Relaxed structures: P-421m AgYTe2(001) on P21/m TiS3(001)

2 cells of AgYTe2(001) on 6 of TiS3(001), with [110] along [100]; the film is strained by +1.3% and −1.0% in the plane and −0.1% along its normal. The learned potential PET-MAD placed the film on the substrate, for up to three pairs of terminations. DFT then relaxed up to 6 Å on each side of the interface, with the rest of the substrate held and the rest of the film rigid, and the same atoms of each slab alone.

The interface (20 Ag, 108 S, 40 Te, 36 Ti and 20 Y atoms), relaxed in r2SCAN+rVV10:
224
Lattice="0 9.9758 0 -10.2085 0 0 0 0 60.48" pbc="T T F"
S -9.364 1.92 6.686
S -5.961 1.92 6.686
S -2.558 1.92 6.686
S -9.353 4.876 6.682
S -5.95 4.876 6.682
S -2.547 4.876 6.682
S -9.364 6.908 6.686
S -5.961 6.908 6.686
S -2.558 6.908 6.686
S -9.353 9.864 6.682
S -5.95 9.864 6.682
S -2.547 9.864 6.682
Ti -7.656 0.905 8.182
Ti -4.253 0.905 8.182
Ti -0.851 0.905 8.182
Ti -7.656 5.892 8.182
Ti -4.253 5.892 8.182
Ti -0.851 5.892 8.182
S -7.656 3.399 9.082
S -4.253 3.399 9.082
S -0.85 3.399 9.082
S -7.656 8.387 9.082
S -4.253 8.387 9.082
S -0.85 8.387 9.082
S -9.357 0.9 9.946
S -5.954 0.9 9.946
S -2.551 0.9 9.946
S -9.357 5.888 9.946
S -5.954 5.888 9.946
S -2.551 5.888 9.946
Ti -9.358 3.394 10.841
Ti -5.955 3.394 10.841
Ti -2.552 3.394 10.841
Ti -9.358 8.382 10.841
Ti -5.955 8.382 10.841
Ti -2.552 8.382 10.841
S -7.656 2.369 12.33
S -4.254 2.369 12.33
S -0.851 2.369 12.33
S -7.656 7.357 12.33
S -4.254 7.357 12.33
S -0.851 7.357 12.33
S -7.656 4.398 12.358
S -4.254 4.398 12.358
S -0.851 4.398 12.358
S -7.656 9.386 12.358
S -4.254 9.386 12.358
S -0.851 9.386 12.358
S -9.358 1.03 15.392
S -5.955 1.03 15.392
S -2.552 1.03 15.392
S -9.358 3.06 15.419
S -5.955 3.06 15.419
S -2.552 3.06 15.419
S -9.358 6.018 15.392
S -5.955 6.018 15.392
S -2.552 6.018 15.392
S -9.358 8.047 15.419
S -5.955 8.047 15.419
S -2.552 8.047 15.419
Ti -7.656 2.034 16.908
Ti -4.254 2.034 16.908
Ti -0.851 2.034 16.908
Ti -7.656 7.022 16.908
Ti -4.254 7.022 16.908
Ti -0.851 7.022 16.908
S -7.656 4.532 17.805
S -4.254 4.532 17.805
S -0.851 4.532 17.805
S -7.656 9.519 17.805
S -4.254 9.519 17.805
S -0.851 9.519 17.805
S -9.358 2.034 18.681
S -5.955 2.034 18.681
S -2.552 2.034 18.681
S -9.358 7.022 18.681
S -5.955 7.022 18.681
S -2.552 7.022 18.681
Ti -9.358 4.531 19.578
Ti -5.955 4.531 19.578
Ti -2.552 4.531 19.578
Ti -9.358 9.519 19.578
Ti -5.955 9.519 19.578
Ti -2.552 9.519 19.578
S -7.656 0.547 21.094
S -4.254 0.547 21.094
S -0.851 0.547 21.094
S -7.656 3.506 21.067
S -4.254 3.506 21.067
S -0.851 3.506 21.067
S -7.656 5.535 21.094
S -4.254 5.535 21.094
S -0.851 5.535 21.094
S -7.656 8.494 21.067
S -4.254 8.494 21.067
S -0.851 8.494 21.067
S -9.358 2.167 24.129
S -5.955 2.167 24.129
S -2.552 2.167 24.129
S -9.358 7.155 24.129
S -5.955 7.155 24.129
S -2.552 7.155 24.129
S -9.358 4.196 24.156
S -5.955 4.196 24.156
S -2.552 4.196 24.156
S -9.358 9.184 24.156
S -5.955 9.184 24.156
S -2.552 9.184 24.156
Ti -7.656 3.171 25.645
Ti -4.254 3.171 25.645
Ti -0.851 3.171 25.645
Ti -7.656 8.159 25.645
Ti -4.254 8.159 25.645
Ti -0.851 8.159 25.645
S -7.654 0.689 26.509
S -4.231 0.687 26.539
S -0.865 0.663 26.546
S -7.655 5.678 26.51
S -0.874 5.676 26.538
S -4.241 5.649 26.551
S -9.359 3.164 27.401
S -5.95 3.167 27.411
S -2.556 3.167 27.431
S -9.362 8.155 27.41
S -5.953 8.152 27.404
S -2.549 8.154 27.431
Ti -9.344 0.674 28.285
Ti -5.957 0.689 28.28
Ti -2.553 0.666 28.334
Ti -9.355 5.678 28.277
Ti -5.969 5.66 28.292
Ti -2.549 5.652 28.335
S -7.678 4.571 29.633
S -7.639 9.561 29.635
S -0.839 1.695 29.791
S -0.814 4.627 29.751
S -4.266 6.686 29.79
S -4.286 9.621 29.763
S -7.657 1.611 29.857
S -4.263 1.68 29.874
S -4.322 4.649 29.918
S -7.658 6.595 29.865
S -0.842 6.661 29.877
S -0.778 9.632 29.891
Te -7.982 3.541 32.826
Te -2.057 3.481 32.781
Te -7.207 8.527 32.821
Te -2.923 8.466 32.776
Y -5.001 3.548 33.291
Y -10.188 8.522 33.312
Ag -7.604 1.035 34.116
Ag -2.501 0.98 34.07
Ag -7.581 6.027 34.115
Ag -2.475 5.973 34.073
Y -10.145 3.521 34.944
Y -5.043 8.513 34.943
Te -10.164 0.568 35.44
Te -5.03 1.497 35.411
Te -5.023 5.556 35.436
Te -10.155 6.476 35.425
Te -8.08 3.516 37.39
Te -2 3.517 37.391
Te -7.106 8.504 37.39
Te -2.979 8.506 37.39
Y -5.041 3.514 37.772
Y -10.146 8.502 37.772
Ag -7.594 1.022 38.73
Ag -2.49 1.024 38.729
Ag -7.595 6.012 38.729
Ag -2.49 6.01 38.73
Y -10.144 3.514 39.647
Y -5.039 8.502 39.647
Te -10.146 0.541 40.041
Te -5.046 1.497 40.041
Te -5.042 5.53 40.041
Te -10.15 6.484 40.041
Te -8.073 3.514 42.029
Te -2.008 3.517 42.028
Te -7.112 8.505 42.028
Te -2.969 8.502 42.029
Y -5.041 3.514 42.402
Y -10.146 8.502 42.402
Ag -7.594 1.022 43.36
Ag -2.49 1.024 43.359
Ag -7.595 6.012 43.359
Ag -2.49 6.01 43.36
Y -10.144 3.514 44.277
Y -5.039 8.502 44.277
Te -10.146 0.541 44.671
Te -5.046 1.497 44.671
Te -5.042 5.53 44.671
Te -10.15 6.484 44.671
Te -8.073 3.514 46.659
Te -2.008 3.517 46.658
Te -7.112 8.505 46.658
Te -2.969 8.502 46.659
Y -5.041 3.514 47.033
Y -10.146 8.502 47.033
Ag -7.594 1.022 47.99
Ag -2.49 1.024 47.989
Ag -7.595 6.012 47.989
Ag -2.49 6.01 47.99
Y -10.144 3.514 48.907
Y -5.039 8.502 48.907
Te -10.146 0.541 49.301
Te -5.046 1.497 49.302
Te -5.042 5.53 49.301
Te -10.15 6.484 49.302
Te -7.963 3.513 51.16
Te -2.116 3.514 51.162
Te -7.221 8.502 51.162
Te -2.858 8.501 51.16
Y -5.04 3.514 51.821
Y -10.145 8.502 51.821
Ag -2.486 1.019 52.644
Ag -7.591 6.006 52.644
Ag -7.588 1.022 52.651
Ag -2.483 6.01 52.651
Y -10.143 3.516 53.094
Y -5.038 8.504 53.094
Te -10.141 0.686 53.993
Te -5.035 1.353 53.992
Te -5.036 5.674 53.993
Te -10.139 6.341 53.992

The strained slab of P-421m AgYTe2(001) alone (20 Ag, 40 Te and 20 Y atoms), relaxed in r2SCAN+rVV10:
80
Lattice="0 9.9758 0 -10.2085 0 0 0 0 34.56" pbc="T T F"
Te -7.929 3.481 6.611
Te -2.145 3.482 6.61
Te -7.249 8.47 6.61
Te -2.825 8.469 6.611
Y -5.037 3.482 7.416
Y -10.141 8.47 7.416
Ag -7.586 0.987 7.998
Ag -2.481 0.987 7.994
Ag -7.585 5.975 7.994
Ag -2.482 5.975 7.998
Y -10.142 3.48 8.75
Y -5.037 8.468 8.75
Te -10.14 0.589 9.423
Te -5.035 1.384 9.421
Te -5.036 5.577 9.423
Te -10.14 6.372 9.421
Te -8.081 3.48 11.3
Te -1.992 3.48 11.301
Te -7.096 8.467 11.301
Te -2.977 8.468 11.3
Y -5.037 3.478 11.702
Y -10.141 8.466 11.702
Ag -7.589 0.986 12.66
Ag -2.486 0.988 12.659
Ag -7.59 5.976 12.659
Ag -2.485 5.974 12.66
Y -10.139 3.478 13.577
Y -5.035 8.466 13.577
Te -10.142 0.505 13.971
Te -5.041 1.46 13.971
Te -5.038 5.493 13.971
Te -10.146 6.448 13.971
Te -8.069 3.478 15.959
Te -2.003 3.481 15.958
Te -7.108 8.469 15.958
Te -2.964 8.466 15.959
Y -5.037 3.478 16.332
Y -10.141 8.466 16.332
Ag -7.589 0.986 17.29
Ag -2.486 0.988 17.289
Ag -7.59 5.976 17.289
Ag -2.485 5.974 17.29
Y -10.139 3.478 18.207
Y -5.035 8.466 18.207
Te -10.142 0.505 18.601
Te -5.041 1.46 18.602
Te -5.038 5.493 18.601
Te -10.146 6.448 18.602
Te -8.069 3.478 20.589
Te -2.003 3.481 20.589
Te -7.108 8.469 20.589
Te -2.964 8.466 20.589
Y -5.037 3.478 20.963
Y -10.141 8.466 20.963
Ag -7.589 0.986 21.921
Ag -2.486 0.988 21.919
Ag -7.59 5.976 21.919
Ag -2.485 5.974 21.921
Y -10.139 3.478 22.838
Y -5.035 8.466 22.838
Te -10.142 0.505 23.232
Te -5.041 1.46 23.232
Te -5.038 5.493 23.232
Te -10.146 6.448 23.232
Te -7.958 3.477 25.091
Te -2.112 3.478 25.092
Te -7.216 8.465 25.092
Te -2.854 8.465 25.091
Y -5.036 3.477 25.751
Y -10.14 8.465 25.751
Ag -7.583 0.986 26.581
Ag -2.482 0.982 26.574
Ag -7.586 5.97 26.574
Ag -2.479 5.974 26.581
Y -10.138 3.479 27.024
Y -5.034 8.467 27.024
Te -10.136 0.65 27.924
Te -5.03 1.317 27.922
Te -5.032 5.638 27.924
Te -10.135 6.305 27.922
